Relaxed surfaces of ScBO3 (R-3c)

Miller indices refer to the conventional cell with roughly a = 4.7 Å, c = 15.3 Å. A slab's termination, or an adsorbate's site, needn't be the most stable one. Unless it was free, the lattice is the bulk crystal's, which may come from another functional.

A (10-14) slab (8 B, 24 O and 8 Sc atoms), relaxed in PBEsol:
40
Lattice="4.7555 0 0 0 7.4753 0 0 0 24.9073" pbc="T T F"
O 0.802 3.108 7.5
O 3.953 6.846 7.5
O 1.363 0.231 8.142
O 3.393 3.969 8.142
B 4.722 0.238 8.198
B 0.034 3.975 8.198
Sc 2.285 2.146 8.357
Sc 2.471 5.884 8.357
O 4.097 1.173 9.05
O 0.658 4.91 9.05
O 1.686 2.405 10.285
O 3.069 6.142 10.285
Sc 4.712 1.393 11.019
Sc 0.043 5.13 11.019
B 2.387 3.292 11.091
O 3.764 3.289 11.055
O 0.991 7.027 11.055
B 2.368 7.03 11.091
O 3.056 0.434 11.893
O 1.699 4.172 11.893
O 0.678 1.703 13.014
O 4.077 5.441 13.014
B 4.746 2.583 13.816
B 0.009 6.321 13.816
Sc 2.335 0.745 13.888
O 3.369 2.585 13.852
Sc 2.421 4.482 13.888
O 1.386 6.323 13.852
O 0.691 3.47 14.623
O 4.064 7.208 14.623
O 1.72 0.964 15.857
O 3.036 4.702 15.857
Sc 0.093 3.729 16.551
Sc 4.663 7.467 16.551
B 2.344 1.899 16.709
B 2.411 5.637 16.709
O 3.74 1.906 16.765
O 1.015 5.644 16.765
O 1.576 2.766 17.407
O 3.18 6.504 17.407

A (01-12) slab (6 B, 18 O and 6 Sc atoms), relaxed in PBEsol:
30
Lattice="4.7555 0 0 0 5.7676 0 0 0 27.8703" pbc="T T F"
O 3.612 4.003 8.747
B 0.138 3.935 9.131
O 0.965 5.065 9.341
O 0.733 2.717 9.518
Sc 0.114 0.911 10.336
Sc 2.398 3.804 10.258
O 3.069 1.815 10.945
O 3.948 4.94 11.239
B 2.412 1.349 12.077
O 1.021 1.386 12.089
O 1.344 4.305 12.138
B 4.719 4.312 12.186
O 3.072 0.851 13.174
O 4.055 3.665 13.22
Sc 0 1.847 13.935
Sc 2.378 4.731 13.935
O 0.7 0.028 14.651
O 1.683 2.842 14.696
B 0.036 5.15 15.685
O 3.412 5.156 15.732
B 2.344 2.345 15.793
O 3.735 2.307 15.781
O 0.808 4.521 16.631
O 1.687 1.878 16.926
Sc 4.642 2.783 17.534
Sc 2.357 5.657 17.612
O 4.022 0.976 18.352
O 3.791 4.396 18.529
B 4.618 5.526 18.739
O 1.144 5.458 19.124
